Relaxed structures from a DFT study of a vacancy of Cu next to a vacancy of Cu in Cu2O (Pn-3m)

They can include metastable forms and reference structures, such as a clean host or a free molecule. Learned potentials proposed many of the starting structures, and made any amorphous part.

A periodic cell (Cu78O40, net moment 2 μB), relaxed in HSE06:
118
Lattice="-8.5633 4.2816 8.5633 8.5633 -8.5633 4.2816 8.5633 4.2816 8.5633" pbc="T T T"
Cu 1.059 -1.069 1.051
O 2.135 -2.132 2.13
Cu 3.201 -1.024 3.17
Cu 1.074 1.072 3.201
O 4.275 0.065 4.228
O 4.281 -4.269 4.279
O -0.019 -0.002 4.267
Cu 7.489 -7.5 5.338
Cu 1.046 -1.072 5.348
Cu 5.341 -1.027 5.305
Cu -1.078 1.075 5.346
Cu 3.193 1.089 5.339
Cu 5.351 -5.347 5.35
Cu 3.2 -3.204 5.35
Cu 7.508 -3.215 5.364
O 6.418 -6.427 6.418
O 2.12 -2.141 6.423
O 6.402 -2.117 6.382
O 2.119 2.128 6.436
O -2.143 2.152 6.425
O 6.384 2.166 6.36
Cu 7.469 3.216 7.447
Cu 7.498 -5.36 7.489
Cu 1.042 -3.228 7.48
Cu 5.344 -3.188 7.475
Cu 9.653 -3.233 7.502
Cu -1.106 -1.127 7.494
Cu 3.202 -1.064 7.481
Cu 7.49 -1.065 7.463
Cu 1.051 1.042 7.499
Cu -3.205 1.078 7.498
Cu 5.334 1.089 7.451
Cu -1.07 3.222 7.504
Cu 3.201 3.213 7.487
Cu -5.346 3.265 7.533
O 4.284 0.01 8.54
O 8.572 -0.004 8.539
O 4.279 -4.257 8.564
O 8.561 -4.284 8.566
O -0.014 -0.054 8.558
O -0.004 4.292 8.585
Cu 9.623 -5.358 9.642
Cu 5.349 -5.332 9.637
Cu 7.492 -3.207 9.633
Cu 11.78 -3.224 9.621
Cu 5.351 -1.056 9.626
Cu 9.637 -1.077 9.623
Cu -1.06 1.047 9.632
Cu 3.212 1.07 9.63
Cu 7.488 1.058 9.618
Cu 1.065 3.211 9.648
Cu 5.346 3.203 9.625
Cu 3.227 -3.183 9.657
Cu 1.085 -1.081 9.654
Cu -3.19 3.245 9.668
O 6.418 -2.134 10.698
O 10.709 -2.146 10.7
O -2.115 2.139 10.707
O 2.137 2.132 10.717
O 6.408 2.12 10.694
O 2.18 -2.109 10.754
Cu -3.285 5.41 11.656
Cu 1.094 -3.199 11.793
Cu 5.358 -3.185 11.795
Cu 9.633 -3.209 11.781
Cu 13.926 -3.207 11.773
Cu -1.027 -1.075 11.807
Cu 7.492 -1.069 11.771
Cu 11.775 -1.069 11.772
Cu 3.249 -1.031 11.844
Cu -3.197 1.075 11.776
Cu 1.1 1.053 11.815
Cu 5.34 1.052 11.789
Cu 9.63 1.073 11.768
Cu -1.042 3.2 11.794
Cu 3.206 3.209 11.787
Cu 7.477 3.199 11.762
Cu 1.075 5.342 11.798
Cu 5.344 5.353 11.778
O 12.842 -4.278 12.839
O 8.565 -0.002 12.842
O 4.286 -4.222 12.906
O 0.049 -0.023 12.902
O 4.332 0.001 12.889
O 0.026 4.257 12.888
O 4.269 4.291 12.861
Cu 7.475 -3.195 13.935
Cu 11.773 -3.211 13.92
Cu 9.623 -1.081 13.921
Cu 7.472 1.047 13.909
Cu 1.113 3.171 13.94
Cu 5.315 3.177 13.917
Cu -1.083 5.354 13.898
Cu 3.21 5.381 13.933
Cu 3.278 -3.164 14.04
Cu 1.133 -1.115 13.962
Cu 3.335 1.021 13.985
O 6.383 -2.14 14.943
O 2.174 -2.158 15.04
O 10.703 -2.144 15
O 2.202 2.08 14.993
O 6.365 2.077 14.989
O 2.154 6.471 15.006
Cu 7.434 -1.113 16.027
Cu 5.224 1.014 15.987
Cu 11.77 -1.059 16.065
Cu 3.252 3.177 16.069
Cu 1.08 5.372 16.052
O 4.224 0.005 17.089
O 8.523 -0.031 17.095
O 4.298 4.282 17.137
Cu 5.31 -1.029 18.129
Cu 9.62 -1.063 18.188
Cu 7.482 1.058 18.18
Cu 5.375 3.215 18.213
Cu 3.215 5.354 18.198
O 6.458 2.15 19.281
O 8.553 -0.008 21.375

A periodic cell (Cu78O40, net moment 2 μB), relaxed in HSEsol:
118
Lattice="-8.4545 4.2272 8.4545 8.4545 -8.4545 4.2272 8.4545 4.2272 8.4545" pbc="T T T"
Cu 1.047 -1.054 1.037
O 2.117 -2.098 2.103
Cu 3.169 -1.001 3.13
Cu 1.079 1.078 3.175
O 4.224 -4.215 4.224
O -0.011 0.002 4.202
O 4.232 0.073 4.176
Cu 5.28 -1.012 5.236
Cu 7.394 -7.407 5.271
Cu 5.283 -5.279 5.282
Cu 3.156 -3.164 5.284
Cu 7.419 -3.181 5.299
Cu 1.033 -1.057 5.278
Cu -1.059 1.061 5.274
Cu 3.156 1.072 5.278
O 6.337 -6.348 6.337
O 2.088 -2.115 6.346
O 6.323 -2.094 6.299
O -2.111 2.122 6.345
O 6.292 2.149 6.269
O 2.088 2.094 6.361
Cu 7.368 3.179 7.346
Cu 7.406 -5.295 7.395
Cu 1.021 -3.193 7.383
Cu 9.531 -3.192 7.402
Cu 5.275 -3.15 7.38
Cu -1.094 -1.124 7.407
Cu 3.161 -1.053 7.389
Cu 7.396 -1.055 7.369
Cu 1.035 1.021 7.411
Cu -3.163 1.059 7.402
Cu 5.264 1.079 7.352
Cu -5.288 3.225 7.437
Cu -1.057 3.183 7.415
Cu 3.159 3.169 7.394
O 4.234 0.01 8.432
O 8.464 -0.007 8.435
O 4.223 -4.203 8.459
O 8.456 -4.231 8.458
O -0.015 -0.064 8.458
Cu 5.282 -5.267 9.517
Cu 9.5 -5.293 9.524
Cu 7.398 -3.17 9.512
Cu 11.615 -3.211 9.48
Cu 3.189 -3.14 9.542
Cu 1.078 -1.069 9.543
Cu 9.52 -1.071 9.5
Cu 5.286 -1.044 9.506
Cu -1.048 1.031 9.511
Cu 7.391 1.039 9.5
Cu 3.173 1.054 9.51
Cu -3.157 3.208 9.543
Cu 1.047 3.172 9.532
Cu 5.276 3.155 9.506
O 2.165 -2.076 10.633
O 6.337 -2.111 10.566
O 10.582 -2.132 10.559
O -2.091 2.115 10.566
O 2.109 2.101 10.582
O 6.32 2.083 10.566
Cu -3.253 5.363 11.495
Cu 1.086 -3.156 11.65
Cu 9.511 -3.171 11.635
Cu 13.751 -3.168 11.622
Cu 5.285 -3.149 11.646
Cu 7.401 -1.056 11.621
Cu 11.63 -1.062 11.619
Cu -3.158 1.062 11.625
Cu 9.515 1.065 11.616
Cu -1.031 3.16 11.642
Cu 3.166 3.164 11.64
Cu 7.383 3.157 11.61
Cu 1.058 5.274 11.647
Cu 5.278 5.28 11.63
Cu -1.007 -1.069 11.662
Cu 3.232 -1.034 11.723
Cu 1.091 1.032 11.672
Cu 5.287 1.015 11.66
O 4.219 -4.165 12.743
O 8.445 -4.209 12.714
O 12.682 -4.227 12.676
O 0.059 -0.036 12.748
O 8.461 0.003 12.674
O 0.02 4.205 12.725
O 4.218 4.231 12.701
O 4.32 -0.037 12.764
Cu 11.624 -3.173 13.743
Cu 7.36 -3.13 13.743
Cu 9.502 -1.068 13.742
Cu 7.381 1.035 13.734
Cu 5.248 3.127 13.747
Cu -1.077 5.292 13.718
Cu 1.143 -1.09 13.809
Cu 3.305 0.989 13.814
Cu 1.097 3.129 13.757
Cu 3.169 5.31 13.756
Cu 3.243 -3.105 13.874
O 6.261 -2.074 14.709
O 10.565 -2.118 14.809
O 2.174 2.048 14.79
O 6.283 2.04 14.809
O 2.122 6.389 14.811
O 2.183 -2.094 14.891
Cu 7.309 -1.085 15.799
Cu 5.145 0.976 15.774
Cu 1.064 5.302 15.848
Cu 11.618 -1.047 15.863
Cu 3.21 3.129 15.858
O 4.127 -0.036 16.833
O 8.4 -0.043 16.867
O 4.239 4.221 16.916
Cu 9.488 -1.056 17.949
Cu 5.218 -1.03 17.873
Cu 7.381 1.038 17.944
Cu 5.307 3.172 17.981
Cu 3.176 5.286 17.965
O 6.379 2.121 19.036
O 8.443 -0.01 21.101
